Relaxed structures from a DFT study of the aqueous cleavage of the Si-O bond of Si(OSiH3)3-OH (a cluster model of SiO2) by acetic acid; 3 further explicit waters

They can include metastable forms and fragments. Learned potentials proposed many of the starting structures.

The reactants' complex (2 C, 20 H, 9 O and 4 Si atoms, singlet), relaxed in B3LYP-D4 in a continuum of water:
35
pbc="F F F"
Si -0.522 -2.247 -1.123
O -0.58 -0.914 -0.159
Si -1.395 0.371 0.403
O -0.83 0.727 1.878
Si 0.063 0.291 3.193
O -2.978 0.028 0.458
Si -4.235 -0.742 1.192
O -1.246 1.657 -0.585
O 2.441 -0.586 -1.169
C 2.615 -0.339 0.112
C 3.082 -1.527 0.901
O 2.402 0.76 0.626
O -1.031 1.106 -3.332
O 1.655 1.347 -2.717
O 1.122 2.87 -0.456
H -1.845 -2.92 -1.108
H 0.508 -3.164 -0.59
H -0.189 -1.858 -2.512
H -0.855 0.141 4.347
H 1.046 1.358 3.483
H 0.755 -0.993 2.942
H -4.193 -2.187 0.867
H -5.492 -0.148 0.684
H -4.145 -0.561 2.661
H -0.399 2.182 -0.528
H 2.107 0.213 -1.713
H 3.439 -1.216 1.889
H 2.23 -2.215 1.026
H 3.868 -2.068 0.354
H -1.259 1.273 -2.391
H -1.346 0.207 -3.512
H 1.552 2.114 -2.117
H 0.735 1.175 -3.033
H 1.259 3.692 0.039
H 1.661 2.17 -0.008

The products' complex (2 C, 20 H, 9 O and 4 Si atoms, singlet), relaxed in B3LYP-D4 in a continuum of water:
35
pbc="F F F"
Si -4.066 0.159 0.597
O -2.643 0.626 -0.106
Si -1.042 0.547 -0.2
O -0.316 1.536 0.849
Si -0.314 2.021 2.441
O -0.52 0.886 -1.675
Si -0.666 0.724 -3.315
O 2.747 0.647 -2.497
O -1.325 -1.111 2.169
C -0.738 -1.667 1.257
C -0.164 -3.045 1.3
O -0.544 -1.036 0.082
O 2.114 -1.644 -1.116
O 2.47 2.017 -0.121
O 2.833 -0.371 1.233
H -4.128 0.668 1.984
H -4.156 -1.319 0.588
H -5.161 0.741 -0.21
H 0.575 1.131 3.218
H -1.692 1.986 2.976
H 0.212 3.403 2.459
H -2.104 0.729 -3.67
H 0.019 1.87 -3.948
H -0.05 -0.553 -3.737
H 3.667 0.574 -2.791
H 2.535 -0.231 -2.091
H 0.933 -2.969 1.231
H -0.507 -3.617 0.425
H -0.447 -3.549 2.23
H 1.146 -1.662 -1.04
H 2.399 -1.282 -0.241
H 1.508 2.104 -0.008
H 2.58 1.613 -1.017
H 2.714 0.531 0.847
H 2.131 -0.456 1.897

An intermediate (2 C, 20 H, 9 O and 4 Si atoms, singlet), relaxed in B3LYP-D4 in a continuum of water:
35
pbc="F F F"
Si -2.073 -2.631 0.888
O -0.693 -1.774 1.17
Si -0.003 -0.397 0.598
O -0.116 0.998 1.449
Si -1.027 2.26 1.957
O 0.963 -0.521 -0.723
Si 1.113 -0.775 -2.332
O 1.507 -0.785 1.67
O -0.856 1.843 -1.392
C -1.692 0.953 -1.194
C -3.032 0.939 -1.875
O -1.492 -0.051 -0.384
O 1.715 2.666 -0.66
O 2.643 -3.076 0.953
O 3.146 1.206 1.163
H -2.185 -3.011 -0.541
H -3.275 -1.866 1.296
H -1.982 -3.861 1.71
H -2.392 2.207 1.378
H -0.37 3.526 1.561
H -1.13 2.204 3.436
H 1.883 0.34 -2.93
H -0.212 -0.869 -2.992
H 1.847 -2.047 -2.544
H 2.194 -0.054 1.559
H 1.951 -1.647 1.418
H -3.136 0.005 -2.448
H -3.145 1.802 -2.542
H -3.825 0.945 -1.112
H 0.827 2.301 -0.878
H 2.185 2.697 -1.507
H 2.479 -3.238 0.01
H 2.239 -3.834 1.406
H 3.307 1.79 1.92
H 2.638 1.756 0.512

A reactant or product on its own (2 C, 12 H, 5 O and 4 Si atoms, singlet), relaxed in B3LYP-D4 in a continuum of water:
23
pbc="F F F"
C 2.205 0.162 2.594
C 1.455 -0.242 1.366
O 1.594 -1.292 0.761
O 0.568 0.68 0.952
Si -0.409 0.486 -0.402
O -1.373 -0.786 -0.192
Si -1.543 -2.405 0.096
O 0.516 0.348 -1.709
Si 1.734 -0.423 -2.518
O -1.269 1.836 -0.479
Si -2.702 2.649 -0.372
H 2.91 -0.622 2.891
H 2.741 1.104 2.394
H 1.488 0.36 3.406
H -1.228 -2.691 1.514
H -0.644 -3.173 -0.794
H -2.954 -2.75 -0.187
H 3.032 -0.096 -1.886
H 1.711 0.072 -3.912
H 1.507 -1.886 -2.495
H -2.605 3.628 0.734
H -2.934 3.352 -1.654
H -3.798 1.688 -0.108
